Relaxed structures from a DFT study of these cases:
- (cyclopentadienyl)trimethoxohafnium adsorbed on wurtzite CoO(0001) with 5.7 bridging OH per nm² (a model of cobalt's native oxide)
- the reaction O-H* + HfCp(OMe)3 → O-Hf(C5H5)(OMe)2* + MeOH (HfCp(OMe)3 = (cyclopentadienyl)trimethoxohafnium) on wurtzite CoO(0001) with 5.7 bridging OH per nm² (a model of cobalt's native oxide)
- the reaction HfCp(OMe)3 → Hf(C5H5)(OMe)2* + OMe* (HfCp(OMe)3 = (cyclopentadienyl)trimethoxohafnium) on wurtzite CoO(0001) with 5.7 bridging OH per nm² (a model of cobalt's native oxide)
- the reaction O-H* + HfCp(OMe)3 → O-Hf(OMe)3* + CpH (HfCp(OMe)3 = (cyclopentadienyl)trimethoxohafnium) on wurtzite CoO(0001) with 5.7 bridging OH per nm² (a model of cobalt's native oxide)

They can include metastable forms and reference structures, such as a clean host or a free molecule. Learned potentials proposed many of the starting structures, and made any amorphous part.

A slab (C8Co48H30HfO59), relaxed in r2SCAN+rVV10 with the first 40 atoms held:
146
Lattice="12.7368 0 0 -6.3684 11.0304 0 0 0 30" pbc="T T F"
H 1.754 0.906 6.001
H 8.122 0.905 6.001
H 0.161 3.662 6
H 6.529 3.664 6.001
H -1.429 6.42 6.001
H 4.937 6.42 6.001
H -3.023 9.176 6.001
H 3.343 9.178 6.001
O 1.616 0.842 6.953
O 7.983 0.842 6.953
O 4.662 0.851 7.036
O 11.029 0.853 7.035
O 0.023 3.598 6.952
O 3.07 3.609 7.035
O 6.391 3.6 6.953
O 9.437 3.61 7.036
O -1.568 6.356 6.953
O 1.477 6.366 7.036
O 4.799 6.357 6.953
O 7.845 6.368 7.035
O -3.161 9.113 6.953
O -0.115 9.124 7.035
O 3.206 9.114 6.953
O 6.253 9.126 7.036
Co -0.131 1.685 7.573
Co 6.238 1.686 7.574
Co -1.722 4.443 7.574
Co 4.645 4.444 7.574
Co -3.314 7.199 7.574
Co 3.053 7.201 7.574
Co -4.906 9.958 7.574
Co 1.46 9.959 7.574
Co 3.228 1.888 7.74
Co 9.595 1.89 7.74
Co 1.635 4.645 7.739
Co 8.002 4.647 7.74
Co 0.044 7.403 7.741
Co 6.411 7.405 7.74
Co -1.55 10.16 7.74
Co 4.818 10.162 7.739
O -0.037 1.847 9.537
O 6.35 1.766 9.516
O 4.762 4.52 9.511
O -1.659 4.634 9.509
O 3.168 7.3 9.509
O -3.274 7.408 9.508
O 1.567 10.05 9.512
O -4.868 10.192 9.527
O 3.219 1.78 9.722
O 9.562 1.91 9.705
O 1.65 4.549 9.696
O 7.955 4.663 9.702
O 0.057 7.311 9.696
O 6.347 7.416 9.689
O -1.528 10.069 9.697
O 4.728 10.212 9.689
Co 7.965 0.865 10.123
Co 6.366 3.612 10.134
Co -0.059 3.703 10.131
Co 4.758 6.368 10.122
Co -1.664 6.487 10.101
Co 3.166 9.142 10.149
Co -3.261 9.263 10.102
Co 1.529 0.97 10.299
Co 6.313 9.28 10.323
Co 4.821 0.872 10.392
Co 11.147 1.013 10.435
Co 3.235 3.627 10.387
Co 9.545 3.756 10.391
Co 1.647 6.391 10.37
Co 7.934 6.513 10.376
Co 0.053 9.146 10.388
O 8.062 0.66 12.028
O 6.449 3.407 12.039
O -0.158 3.766 12.034
O 4.828 6.171 12.024
O -1.756 6.582 12.011
O 3.241 8.942 12.047
O -3.318 9.36 12.018
O 1.531 1.042 12.264
O 6.185 9.289 12.294
O 4.906 0.76 12.394
O 11.122 1.079 12.429
O 3.298 3.572 12.377
O 9.493 3.824 12.386
O 1.703 6.324 12.359
O 7.878 6.575 12.371
O 0.112 9.048 12.385
Co 6.59 1.655 12.84
Co 1.575 4.431 12.83
Co 4.98 4.436 12.834
Co -1.608 4.806 12.811
Co -0.027 7.145 12.848
Co 6.154 7.403 12.848
Co -3.236 7.558 12.766
Co -4.921 10.2 12.75
Co 9.395 1.903 12.856
Co 7.778 4.656 12.858
Co 3.374 7.196 12.85
Co -1.604 9.898 12.858
Co 1.772 9.945 12.857
Co 4.558 10.195 12.909
Co 3.256 1.686 12.954
Co 0.009 2.077 13.052
O -0.68 5.873 14.221
O -2.249 8.549 14.222
O 7.964 1.973 14.256
O 0.867 3.383 14.293
O 6.355 4.753 14.25
O 4.754 7.473 14.265
O 3.121 10.229 14.284
O -4.386 10.107 14.615
H -0.073 5.318 14.728
H -3.602 9.519 14.678
H 7.833 2.743 14.82
H 6.214 5.531 14.802
H -1.677 8.016 14.788
H 4.633 8.246 14.829
H 2.977 10.981 14.868
O 3.37 1.37 14.953
H 5.212 2.316 15.025
H 10.81 1.568 15.071
O -0.057 0.701 15.216
H 1.259 3.14 15.157
H 3.818 3.348 15.436
C 4.236 2.339 15.529
C 11.567 1.322 15.828
Hf 1.772 0.562 16.061
H -0.883 2.251 16.333
H 11.101 0.649 16.56
H 4.406 2.134 16.591
O 1.569 2.462 16.685
H -4.078 8.514 16.738
C -4.159 9.417 17.322
H -2.061 10.159 17.377
H 2.52 4.03 17.622
H 0.749 4.106 17.607
C 1.606 3.425 17.689
H 6.393 9.539 17.729
C -3.098 10.29 17.652
C -5.356 9.963 17.837
C 2.731 0.341 18.387
C 1.335 0.14 18.499
H 1.576 2.971 18.688
H 3.28 1.186 18.774
H 0.635 0.806 18.983

A slab (C8Co48H30HfO59), relaxed in r2SCAN+rVV10 with the first 40 atoms held:
146
Lattice="12.7368 0 0 -6.3684 11.0304 0 0 0 30" pbc="T T F"
H 1.754 0.906 6.001
H 8.122 0.905 6.001
H 0.161 3.662 6
H 6.529 3.664 6.001
H -1.429 6.42 6.001
H 4.937 6.42 6.001
H -3.023 9.176 6.001
H 3.343 9.178 6.001
O 1.616 0.842 6.953
O 7.983 0.842 6.953
O 4.662 0.851 7.036
O 11.029 0.853 7.035
O 0.023 3.598 6.952
O 3.07 3.609 7.035
O 6.391 3.6 6.953
O 9.437 3.61 7.036
O -1.568 6.356 6.953
O 1.477 6.366 7.036
O 4.799 6.357 6.953
O 7.845 6.368 7.035
O -3.161 9.113 6.953
O -0.115 9.124 7.035
O 3.206 9.114 6.953
O 6.253 9.126 7.036
Co -0.131 1.685 7.573
Co 6.238 1.686 7.574
Co -1.722 4.443 7.574
Co 4.645 4.444 7.574
Co -3.314 7.199 7.574
Co 3.053 7.201 7.574
Co -4.906 9.958 7.574
Co 1.46 9.959 7.574
Co 3.228 1.888 7.74
Co 9.595 1.89 7.74
Co 1.635 4.645 7.739
Co 8.002 4.647 7.74
Co 0.044 7.403 7.741
Co 6.411 7.405 7.74
Co -1.55 10.16 7.74
Co 4.818 10.162 7.739
O 6.348 1.776 9.52
O -0.083 1.894 9.513
O 4.749 4.548 9.515
O -1.679 4.644 9.511
O 3.168 7.32 9.523
O -3.261 7.433 9.507
O 1.562 10.048 9.517
O -4.847 10.181 9.513
O 3.244 1.806 9.7
O 9.522 1.908 9.704
O 1.663 4.547 9.7
O 7.962 4.68 9.699
O 0.061 7.293 9.698
O 6.333 7.441 9.695
O -1.533 10.05 9.693
O 4.75 10.187 9.707
Co 6.354 3.638 10.108
Co -0.066 3.745 10.122
Co -1.67 6.497 10.119
Co 7.944 0.845 10.151
Co 1.525 0.996 10.151
Co 4.754 6.386 10.159
Co 3.155 9.158 10.191
Co -3.255 9.273 10.169
Co 7.937 6.544 10.345
Co 4.813 0.853 10.371
Co 11.122 1.009 10.381
Co 3.246 3.635 10.418
Co 9.539 3.755 10.389
Co 1.656 6.386 10.382
Co 0.049 9.133 10.397
Co 6.357 9.293 10.373
O 6.477 3.473 12.014
O -0.15 3.863 12.035
O -1.778 6.56 12.032
O 8.033 0.66 12.079
O 1.45 1.12 12.061
O 4.855 6.186 12.065
O 3.199 9.01 12.105
O -3.321 9.377 12.085
O 7.881 6.646 12.334
O 4.863 0.71 12.355
O 11.059 1.111 12.381
O 3.345 3.565 12.41
O 9.483 3.792 12.403
O 1.735 6.286 12.382
O 0.129 9.003 12.363
O 6.345 9.381 12.366
Co 6.488 1.658 12.656
Co 9.312 1.888 12.838
Co -0.047 2.085 12.826
Co 7.818 4.745 12.767
Co -1.636 4.801 12.847
Co -0.017 7.11 12.814
Co 3.381 7.231 12.843
Co 6.17 7.474 12.845
Co -3.232 7.58 12.823
Co 4.634 10.213 12.835
Co 3.208 1.663 12.942
Co 1.601 4.386 12.857
Co 5.027 4.45 12.921
Co -4.779 10.384 12.878
Co -1.569 9.849 12.959
Co 1.751 9.963 13.077
O 0.907 3.119 14.236
O -0.655 5.849 14.233
O 4.759 7.571 14.247
O 2.521 0.408 14.279
O 7.602 2.068 14.321
O 6.508 4.825 14.258
O -2.236 8.493 14.254
O 3.391 10.305 14.343
H 7.414 3.009 14.506
H 1.479 2.594 14.808
H -0.057 5.337 14.791
H 6.44 5.614 14.808
H -1.661 7.923 14.776
H 4.608 8.373 14.764
O 0.561 10.438 14.817
H 9.739 0.042 14.923
H 3.178 0.077 14.913
O 4.961 2.474 14.943
H 0.564 8.366 14.911
H 3.35 3.762 15.019
C 0.629 9.237 15.578
C 3.984 3.169 15.689
Hf 6.197 1.097 15.77
H 1.583 9.177 16.111
O 4.582 0.057 16.228
H 3.341 2.473 16.246
H -0.2 9.17 16.29
H 4.446 3.865 16.399
H 8.865 2.693 16.59
H -2.637 9.318 16.829
C 8.073 2.193 17.126
C -2.55 10.363 17.146
H -3.565 10.775 17.208
H 8.835 0.109 17.308
H 6.561 3.805 17.366
C 8.054 0.831 17.495
C 6.854 2.779 17.532
C 6.824 0.574 18.144
C 6.08 1.778 18.168
H -2.11 10.393 18.151
H 0.133 10.652 18.535
H 5.086 1.901 18.572

A slab (C8Co48H30HfO59), relaxed in r2SCAN+rVV10 with the first 40 atoms held:
146
Lattice="12.7368 0 0 -6.3684 11.0304 0 0 0 30" pbc="T T F"
H 1.754 0.906 6.001
H 8.122 0.905 6.001
H 0.161 3.662 6
H 6.529 3.664 6.001
H -1.429 6.42 6.001
H 4.937 6.42 6.001
H -3.023 9.176 6.001
H 3.343 9.178 6.001
O 1.616 0.842 6.953
O 7.983 0.842 6.953
O 4.662 0.851 7.036
O 11.029 0.853 7.035
O 0.023 3.598 6.952
O 3.07 3.609 7.035
O 6.391 3.6 6.953
O 9.437 3.61 7.036
O -1.568 6.356 6.953
O 1.477 6.366 7.036
O 4.799 6.357 6.953
O 7.845 6.368 7.035
O -3.161 9.113 6.953
O -0.115 9.124 7.035
O 3.206 9.114 6.953
O 6.253 9.126 7.036
Co -0.131 1.685 7.573
Co 6.238 1.686 7.574
Co -1.722 4.443 7.574
Co 4.645 4.444 7.574
Co -3.314 7.199 7.574
Co 3.053 7.201 7.574
Co -4.906 9.958 7.574
Co 1.46 9.959 7.574
Co 3.228 1.888 7.74
Co 9.595 1.89 7.74
Co 1.635 4.645 7.739
Co 8.002 4.647 7.74
Co 0.044 7.403 7.741
Co 6.411 7.405 7.74
Co -1.55 10.16 7.74
Co 4.818 10.162 7.739
O -0.071 1.838 9.518
O 6.332 1.844 9.539
O 4.732 4.532 9.529
O -1.67 4.608 9.517
O 3.167 7.289 9.516
O -3.168 7.404 9.487
O -4.85 10.082 9.526
O 1.578 10.088 9.515
O 3.203 1.799 9.692
O 9.543 1.891 9.707
O 1.582 4.602 9.686
O 7.93 4.616 9.701
O 0.064 7.38 9.699
O 6.351 7.409 9.687
O -1.52 10.14 9.701
O 4.79 10.155 9.71
Co 1.531 0.908 10.124
Co -0.068 3.688 10.14
Co -1.59 6.459 10.123
Co 3.166 9.142 10.114
Co -3.194 9.248 10.118
Co 7.918 0.897 10.155
Co 4.763 6.376 10.158
Co 7.988 6.506 10.234
Co 3.157 3.652 10.348
Co 6.314 3.656 10.253
Co 4.802 0.935 10.425
Co 11.121 0.968 10.39
Co 9.529 3.734 10.391
Co 1.621 6.431 10.413
Co 0.047 9.209 10.422
Co 6.352 9.224 10.434
O 1.462 0.841 12.044
O -1.586 6.418 12.04
O 3.232 8.933 12.022
O -3.195 9.226 12.034
O 7.962 0.717 12.072
O -0.135 3.622 12.057
O 4.911 6.225 12.067
O 6.365 3.624 12.225
O 8.049 6.609 12.173
O 3.059 3.581 12.291
O 4.825 0.944 12.403
O 11.025 0.997 12.397
O 9.459 3.801 12.401
O 1.62 6.38 12.38
O 0.058 9.186 12.394
O 6.287 9.225 12.453
Co -3.059 7.456 12.713
Co -0.017 1.854 12.767
Co 4.705 4.459 12.817
Co -1.581 4.663 12.787
Co 7.802 4.793 12.84
Co 3.345 7.15 12.765
Co 1.771 9.971 12.83
Co -4.746 10.114 12.774
Co 6.512 1.784 12.881
Co 9.337 1.897 12.888
Co 4.585 10.113 12.862
Co 3.016 1.72 12.995
Co 1.421 4.491 13.039
Co -0.072 7.297 13.046
Co 6.345 7.295 12.967
Co -1.659 10.081 13.044
O 1.326 2.612 14.1
O -0.187 5.419 14.11
O -1.736 8.198 14.093
O -3.368 10.913 14.088
O 7.925 2.035 14.287
O 4.583 7.453 14.34
O 3.166 10.142 14.282
O 6.879 5.866 14.417
H 4.306 8.3 14.724
O 4.507 4.551 14.775
H 3.719 2.639 14.885
H 7.874 2.763 14.917
H 7.616 6.218 14.935
H 3.061 10.882 14.89
H -1.891 8.165 15.04
H 7.727 8.621 15
H -3.486 10.922 15.041
H 1.2 2.574 15.051
H -0.279 5.398 15.066
H 5.474 2.759 15.213
C 4.505 3.262 15.346
H 6.272 9.505 15.494
H 2.328 7.5 15.831
C 7.051 8.813 15.864
Hf 5.287 6.128 16.043
H 4.296 3.294 16.42
H 2.303 4.883 16.392
O 6.534 7.658 16.399
C 2.891 7.015 16.616
H -5.087 9.36 16.609
O 6.462 4.792 16.902
C 2.869 5.636 16.921
C 3.804 7.641 17.49
H 4.072 8.687 17.486
H 6.285 3.06 18.002
C 6.739 4.062 18.047
C 3.767 5.41 17.984
H 7.821 3.924 18.168
C 4.353 6.649 18.333
H 3.983 4.459 18.447
H 6.367 4.554 18.956
H 5.104 6.808 19.093

A slab (C8Co48H30HfO59), relaxed in r2SCAN+rVV10 with the first 40 atoms held:
146
Lattice="12.7368 0 0 -6.3684 11.0304 0 0 0 30" pbc="T T F"
H 1.754 0.906 6.001
H 8.122 0.905 6.001
H 0.161 3.662 6
H 6.529 3.664 6.001
H -1.429 6.42 6.001
H 4.937 6.42 6.001
H -3.023 9.176 6.001
H 3.343 9.178 6.001
O 1.616 0.842 6.953
O 7.983 0.842 6.953
O 4.662 0.851 7.036
O 11.029 0.853 7.035
O 0.023 3.598 6.952
O 3.07 3.609 7.035
O 6.391 3.6 6.953
O 9.437 3.61 7.036
O -1.568 6.356 6.953
O 1.477 6.366 7.036
O 4.799 6.357 6.953
O 7.845 6.368 7.035
O -3.161 9.113 6.953
O -0.115 9.124 7.035
O 3.206 9.114 6.953
O 6.253 9.126 7.036
Co -0.131 1.685 7.573
Co 6.238 1.686 7.574
Co -1.722 4.443 7.574
Co 4.645 4.444 7.574
Co -3.314 7.199 7.574
Co 3.053 7.201 7.574
Co -4.906 9.958 7.574
Co 1.46 9.959 7.574
Co 3.228 1.888 7.74
Co 9.595 1.89 7.74
Co 1.635 4.645 7.739
Co 8.002 4.647 7.74
Co 0.044 7.403 7.741
Co 6.411 7.405 7.74
Co -1.55 10.16 7.74
Co 4.818 10.162 7.739
O -0.053 1.845 9.539
O 6.334 1.769 9.517
O -1.639 4.623 9.529
O 4.82 4.555 9.486
O 3.165 7.287 9.507
O -3.254 7.419 9.519
O 1.553 10.047 9.513
O -4.863 10.19 9.525
O 3.222 1.766 9.699
O 9.535 1.911 9.7
O 1.608 4.539 9.699
O 7.98 4.676 9.704
O 0.036 7.312 9.7
O 6.379 7.433 9.691
O -1.551 10.062 9.705
O 4.731 10.183 9.686
Co 7.943 0.863 10.13
Co 6.396 3.615 10.133
Co 4.784 6.395 10.109
Co -1.671 6.475 10.145
Co 3.154 9.135 10.134
Co -0.078 3.673 10.208
Co -3.276 9.265 10.154
Co 1.526 0.97 10.281
Co 3.265 3.638 10.255
Co 1.632 6.394 10.348
Co 4.811 0.867 10.404
Co 11.122 0.995 10.394
Co 9.554 3.753 10.405
Co 7.956 6.524 10.394
Co 0.035 9.148 10.394
Co 6.33 9.287 10.353
O 8.027 0.642 12.032
O 6.508 3.416 12.033
O 4.869 6.205 12.004
O 3.215 8.91 12.031
O -1.767 6.55 12.066
O -3.367 9.393 12.084
O 1.569 1.124 12.215
O 3.418 3.65 12.206
O -0.145 3.679 12.157
O 1.68 6.294 12.342
O 6.246 9.343 12.326
O 4.88 0.774 12.401
O 11.056 1.037 12.371
O 9.526 3.812 12.406
O 7.898 6.6 12.391
O 0.093 9.049 12.391
Co 1.643 4.367 12.608
Co 6.561 1.66 12.841
Co 5.048 4.472 12.82
Co 3.362 7.162 12.821
Co 6.163 7.44 12.847
Co -3.223 7.586 12.839
Co -4.859 10.341 12.849
Co 9.353 1.887 12.854
Co 7.821 4.677 12.861
Co -1.578 4.779 12.869
Co -0.029 7.151 12.861
Co -1.628 9.918 12.892
Co 1.764 9.932 12.859
Co 4.547 10.159 12.855
Co 3.275 1.845 12.964
Co -0.071 1.931 13.118
O 1.533 2.973 14.097
O 6.396 4.749 14.25
O 4.72 7.448 14.242
O -2.225 8.585 14.232
O 7.927 1.962 14.261
O -0.63 5.868 14.258
O 3.142 10.198 14.272
H 7.075 8.716 14.648
H 7.778 2.745 14.804
H 1.288 3.614 14.818
H 6.247 5.514 14.818
H -1.627 8.074 14.789
H 4.554 8.207 14.813
O -4.962 10.658 14.816
O 3.461 1.528 14.926
H -0.031 5.476 14.901
H 3.019 10.956 14.853
H 4.099 0.851 15.17
O -0.394 1.484 15.158
H 10.327 1.929 15.269
C 6.989 9.593 15.305
H 5.927 9.877 15.361
H -1.326 3.317 15.522
C 11.285 2.239 15.708
Hf 1.599 1.575 15.881
H 7.313 9.255 16.29
O 1.158 3.548 16.387
H 11.217 2.094 16.794
H -3.666 9.844 17.094
H 1.18 5.445 17.168
H -0.331 4.548 17.407
C 0.763 4.451 17.372
H 4.293 0.905 17.547
C -3.978 10.785 17.52
C 3.233 0.859 17.75
C 1.076 0.124 17.899
H 6.561 10.538 17.852
C 2.452 1.913 18.26
C 1.116 1.457 18.359
H 1.098 4.159 18.374
H 2.811 2.901 18.502
H 0.272 2.03 18.712

A slab (C8Co48H30HfO59), relaxed in r2SCAN+rVV10 with the first 40 atoms held:
146
Lattice="12.7368 0 0 -6.3684 11.0304 0 0 0 30" pbc="T T F"
H 1.754 0.906 6.001
H 8.122 0.905 6.001
H 0.161 3.662 6
H 6.529 3.664 6.001
H -1.429 6.42 6.001
H 4.937 6.42 6.001
H -3.023 9.176 6.001
H 3.343 9.178 6.001
O 1.616 0.842 6.953
O 7.983 0.842 6.953
O 4.662 0.851 7.036
O 11.029 0.853 7.035
O 0.023 3.598 6.952
O 3.07 3.609 7.035
O 6.391 3.6 6.953
O 9.437 3.61 7.036
O -1.568 6.356 6.953
O 1.477 6.366 7.036
O 4.799 6.357 6.953
O 7.845 6.368 7.035
O -3.161 9.113 6.953
O -0.115 9.124 7.035
O 3.206 9.114 6.953
O 6.253 9.126 7.036
Co -0.131 1.685 7.573
Co 6.238 1.686 7.574
Co -1.722 4.443 7.574
Co 4.645 4.444 7.574
Co -3.314 7.199 7.574
Co 3.053 7.201 7.574
Co -4.906 9.958 7.574
Co 1.46 9.959 7.574
Co 3.228 1.888 7.74
Co 9.595 1.89 7.74
Co 1.635 4.645 7.739
Co 8.002 4.647 7.74
Co 0.044 7.403 7.741
Co 6.411 7.405 7.74
Co -1.55 10.16 7.74
Co 4.818 10.162 7.739
O 6.33 1.767 9.514
O -0.068 1.901 9.512
O 4.734 4.54 9.514
O -1.683 4.668 9.517
O 3.161 7.3 9.516
O -3.234 7.379 9.533
O 1.594 10.059 9.505
O -4.848 10.163 9.519
O 3.24 1.792 9.709
O 9.549 1.91 9.689
O 1.647 4.556 9.7
O 7.909 4.664 9.688
O 0.068 7.322 9.705
O 6.356 7.432 9.701
O -1.547 10.069 9.7
O 4.776 10.186 9.702
Co 7.949 0.876 10.113
Co 6.325 3.613 10.135
Co -0.078 3.751 10.134
Co 4.76 6.385 10.135
Co -3.254 9.239 10.132
Co 1.522 0.98 10.154
Co -1.625 6.493 10.208
Co 3.184 9.141 10.151
Co 9.51 3.762 10.342
Co 4.82 0.868 10.413
Co 11.138 1.008 10.379
Co 3.222 3.631 10.401
Co 1.644 6.392 10.4
Co 7.938 6.507 10.369
Co 0.064 9.167 10.37
Co 6.358 9.277 10.395
O 8.029 0.708 12.011
O 6.36 3.394 12.032
O -0.177 3.868 12.045
O 4.841 6.183 12.037
O 1.426 1.06 12.077
O -1.592 6.61 12.145
O 3.272 8.956 12.056
O -3.334 9.298 12.067
O 9.408 3.803 12.317
O 0.135 9.148 12.347
O 4.872 0.75 12.417
O 11.094 1.089 12.367
O 3.261 3.535 12.403
O 1.718 6.288 12.39
O 7.878 6.533 12.365
O 6.335 9.329 12.397
Co -3.223 7.48 12.737
Co -0.044 2.088 12.836
Co -1.727 4.781 12.808
Co -1.598 9.857 12.842
Co 1.813 10.02 12.845
Co 3.162 1.64 12.886
Co 6.542 1.665 12.862
Co 9.366 1.91 12.863
Co 1.544 4.417 12.896
Co 4.92 4.442 12.868
Co 7.707 4.617 12.858
Co 3.381 7.203 12.867
Co 6.181 7.409 12.869
Co 4.628 10.202 12.858
Co -4.788 10.315 12.863
Co 0.1 7.263 12.98
O 7.933 1.987 14.247
O 6.306 4.696 14.25
O 3.216 10.385 14.218
O 2.546 0.35 14.264
O 0.87 3.14 14.258
O 4.775 7.507 14.254
O -2.232 8.337 14.287
O -1.224 5.249 14.607
H 9.459 0.112 14.802
H -2.814 8.869 14.847
H 1.433 2.689 14.895
H 7.783 2.71 14.866
H -0.528 4.649 14.915
H 6.24 5.403 14.903
O 0.266 7.366 14.913
H 2.187 8.126 14.933
H 4.67 8.24 14.872
H 3.106 0.057 14.99
H 8.001 7.309 15.126
H 8.928 4.782 15.216
H 0.901 9.311 15.306
C 1.217 8.267 15.431
C 9.004 5.518 16.004
Hf -1.527 6.943 16.026
C 8.537 6.855 15.951
H 1.475 5.588 16.26
H 1.366 8.095 16.501
O -1.27 8.786 16.765
C 0.988 5.489 17.243
O -0.287 6.047 17.247
C -3.857 7.483 17.167
C 9.627 5.324 17.251
H -4.046 8.513 17.428
H 0.939 4.42 17.492
H 10.118 4.422 17.582
H 1.631 5.972 17.989
C -3.179 6.54 17.968
H -0.562 10.238 18.034
C -1.02 9.242 18.059
H -0.341 8.57 18.604
H -1.947 9.317 18.649
H -2.761 6.72 18.947

A slab (C8Co48H30HfO59), relaxed in r2SCAN+rVV10 with the first 40 atoms held:
146
Lattice="12.7368 0 0 -6.3684 11.0304 0 0 0 30" pbc="T T F"
H 1.754 0.906 6.001
H 8.122 0.905 6.001
H 0.161 3.662 6
H 6.529 3.664 6.001
H -1.429 6.42 6.001
H 4.937 6.42 6.001
H -3.023 9.176 6.001
H 3.343 9.178 6.001
O 1.616 0.842 6.953
O 7.983 0.842 6.953
O 4.662 0.851 7.036
O 11.029 0.853 7.035
O 0.023 3.598 6.952
O 3.07 3.609 7.035
O 6.391 3.6 6.953
O 9.437 3.61 7.036
O -1.568 6.356 6.953
O 1.477 6.366 7.036
O 4.799 6.357 6.953
O 7.845 6.368 7.035
O -3.161 9.113 6.953
O -0.115 9.124 7.035
O 3.206 9.114 6.953
O 6.253 9.126 7.036
Co -0.131 1.685 7.573
Co 6.238 1.686 7.574
Co -1.722 4.443 7.574
Co 4.645 4.444 7.574
Co -3.314 7.199 7.574
Co 3.053 7.201 7.574
Co -4.906 9.958 7.574
Co 1.46 9.959 7.574
Co 3.228 1.888 7.74
Co 9.595 1.89 7.74
Co 1.635 4.645 7.739
Co 8.002 4.647 7.74
Co 0.044 7.403 7.741
Co 6.411 7.405 7.74
Co -1.55 10.16 7.74
Co 4.818 10.162 7.739
O 6.352 1.799 9.512
O -0.101 1.875 9.521
O -1.691 4.641 9.514
O 4.75 4.589 9.53
O 3.139 7.333 9.536
O -3.278 7.416 9.508
O 1.599 10.029 9.52
O -4.827 10.207 9.492
O 3.259 1.811 9.702
O 9.563 1.905 9.702
O 1.636 4.535 9.697
O 7.942 4.656 9.702
O 0.03 7.272 9.685
O 6.32 7.409 9.703
O -1.534 10.079 9.69
O 4.74 10.186 9.697
Co 7.958 0.866 10.088
Co 1.526 1.013 10.135
Co 6.334 3.643 10.149
Co -0.09 3.725 10.131
Co -1.691 6.484 10.142
Co -3.252 9.264 10.123
Co 4.707 6.416 10.229
Co 0.047 9.12 10.324
Co 3.193 9.146 10.263
Co 6.363 9.299 10.304
Co 4.839 0.881 10.385
Co 11.126 0.977 10.441
Co 3.24 3.649 10.388
Co 9.527 3.744 10.396
Co 1.63 6.381 10.377
Co 7.93 6.511 10.355
O 8.046 0.669 11.99
O -0.196 3.82 12.048
O -3.329 9.349 12.034
O 1.469 1.153 12.05
O 6.404 3.441 12.062
O -1.805 6.561 12.055
O 4.731 6.295 12.169
O 3.366 9.042 12.189
O 0.039 8.97 12.295
O 6.428 9.408 12.252
O 4.921 0.768 12.377
O 11.087 1.011 12.441
O 3.322 3.574 12.39
O 9.46 3.781 12.398
O 1.67 6.277 12.352
O 7.89 6.565 12.354
Co 6.207 7.514 12.682
Co 1.693 9.886 12.669
Co 6.584 1.671 12.812
Co 1.558 4.382 12.824
Co -3.25 7.58 12.843
Co -4.757 10.394 12.806
Co 3.218 1.676 12.858
Co 9.382 1.858 12.858
Co -0.052 2.053 12.857
Co 4.965 4.514 12.875
Co 7.767 4.664 12.856
Co -1.673 4.79 12.85
Co -0.053 7.092 12.871
Co -1.612 9.895 12.861
Co 3.238 7.275 13.096
Co 4.773 10.152 13.143
O 4.941 8.161 14.104
O 2.604 0.371 14.219
O 0.937 3.116 14.238
O -2.259 8.612 14.24
O 7.947 1.873 14.281
O 6.372 4.756 14.278
O -0.717 5.828 14.255
O 2.274 10.204 14.5
H 8.448 0.109 14.7
H 1.555 2.635 14.801
H -0.136 5.326 14.836
H -1.672 8.105 14.812
H -3.177 10.896 14.79
H 7.831 2.624 14.873
H 6.332 5.502 14.885
H 2.019 5.489 15.043
O 2.504 7.501 15.032
H 5.297 7.887 14.979
O 4.759 10.626 15.18
H 0.102 0.746 15.284
H 6.715 10.046 15.608
C 2.402 6.267 15.718
C 6.026 10.89 15.75
Hf 3.455 9.164 15.914
H 3.38 5.938 16.094
H 1.71 6.342 16.565
O 4.982 8.006 16.595
H 0.913 10.992 16.623
H 12.304 0.05 16.826
C 1.642 10.442 17.197
H 0.711 8.429 17.356
H 9.646 0.894 17.471
H 5.842 6.436 17.608
C 1.538 9.086 17.579
C 2.887 10.932 17.644
C 5.739 7.527 17.663
H 6.747 7.959 17.651
C 2.716 8.74 18.28
C 3.552 9.881 18.317
H 5.283 7.767 18.632
H 2.95 7.768 18.687
H 4.533 9.936 18.763
